Relaxed point defects in Hf4SiN3 (P63/mmc)

Each is one defect in a periodic cell, named by the atoms that it adds and removes. Nearby atoms may have rearranged, and its site needn't be the most stable one. Unless it was free, the lattice is the bulk crystal's, which may come from another functional.

One N vacancy (Hf56N41Si14), relaxed in r2SCAN:
111
Lattice="-8.0049 -2.773 0 6.4039 -5.546 0 0 0 23.7538" pbc="T T T"
N -1.599 -8.314 0.007
N -3.2 -5.538 0.008
N 0.005 -5.539 0.008
N 3.203 -5.54 0.005
N -4.798 -2.768 0.005
N -1.597 -2.763 0.005
N 1.604 -2.766 0.008
Hf -1.598 -6.464 1.345
Hf 1.604 -6.463 1.348
Hf -6.4 -3.69 1.344
Hf -3.199 -3.691 1.348
Hf 0.002 -3.691 1.344
Hf 3.206 -3.691 1.345
Hf -1.598 -0.918 1.349
N 0.004 -7.388 2.591
N -4.802 -4.616 2.591
N -1.598 -4.615 2.591
N 1.604 -4.613 2.591
N 4.806 -4.616 2.591
N -3.199 -1.842 2.59
N 0.005 -1.843 2.591
Hf -1.595 -8.311 3.894
Hf -3.199 -5.543 3.893
Hf 0.001 -5.537 3.893
Hf 3.206 -5.542 3.897
Hf -4.798 -2.764 3.897
Hf -1.601 -2.766 3.896
Hf 1.604 -2.766 3.903
Si -1.598 -6.464 5.943
Si 1.59 -6.45 5.94
Si -6.397 -3.679 5.941
Si -3.206 -3.71 5.94
Si -0.012 -3.693 5.941
Si 3.213 -3.701 5.941
Si -1.58 -0.914 5.94
Hf -1.598 -8.308 7.991
Hf -3.197 -5.544 7.992
Hf -0.004 -5.541 7.992
Hf 3.197 -5.545 7.973
Hf -4.794 -2.771 7.972
Hf -1.601 -2.76 7.973
Hf 1.602 -2.767 7.971
N -0.006 -7.387 9.302
N -4.811 -4.614 9.303
N -1.598 -4.623 9.303
N 1.609 -4.609 9.303
N 4.81 -4.611 9.303
N 0.004 -1.852 9.303
N -3.201 -1.843 9.31
Hf 1.589 -6.464 10.542
Hf -3.195 -3.703 10.542
Hf -1.593 -0.908 10.542
Hf -1.6 -6.465 10.612
Hf -6.406 -3.678 10.551
Hf -0.009 -3.702 10.551
Hf 3.217 -3.695 10.55
N -3.239 -5.517 11.847
N 0.04 -5.519 11.848
N 0 -0.039 11.848
N 3.196 -5.54 11.884
N -4.799 -2.773 11.884
N -1.596 -2.762 11.884
N 1.602 -2.768 11.882
Hf -0.042 -7.367 13.218
Hf -1.597 -4.664 13.218
Hf -4.778 -4.623 13.236
Hf 1.585 -4.632 13.237
Hf 4.844 -4.59 13.217
Hf -3.201 -1.843 13.223
Hf -0.004 -1.819 13.237
N 1.649 -6.462 14.48
N -6.387 -3.725 14.468
N -3.226 -3.652 14.479
N 0.022 -3.661 14.468
N 3.166 -3.689 14.468
N -1.622 -0.96 14.479
Hf -3.23 -5.521 15.763
Hf 0.033 -5.524 15.765
Hf 3.255 -5.521 15.784
Hf -1.609 -2.822 15.783
Hf 1.602 -2.767 15.793
Hf -4.845 -2.733 15.783
Hf 0 -0.03 15.764
Si -0.074 -7.334 17.826
Si -1.611 -4.711 17.825
Si -4.773 -4.607 17.803
Si 1.599 -4.642 17.803
Si 4.895 -4.574 17.825
Si -3.203 -1.842 17.82
Si -0.019 -1.824 17.802
Hf 1.605 -2.767 19.849
Hf -1.595 -8.314 19.889
Hf -3.201 -5.541 19.89
Hf 0.003 -5.535 19.889
Hf 3.207 -5.536 19.859
Hf -4.803 -2.767 19.86
Hf -1.596 -2.768 19.859
N -1.597 -6.464 21.178
N 1.616 -6.468 21.174
N -6.392 -3.693 21.172
N -3.2 -3.679 21.175
N 0.001 -3.682 21.171
N 3.199 -3.696 21.171
N -1.607 -0.925 21.175
Hf 0.003 -7.383 22.422
Hf -4.803 -4.618 22.416
Hf -1.601 -4.618 22.422
Hf 1.603 -4.611 22.415
Hf 4.81 -4.616 22.422
Hf -3.199 -1.842 22.42
Hf 0.007 -1.844 22.415
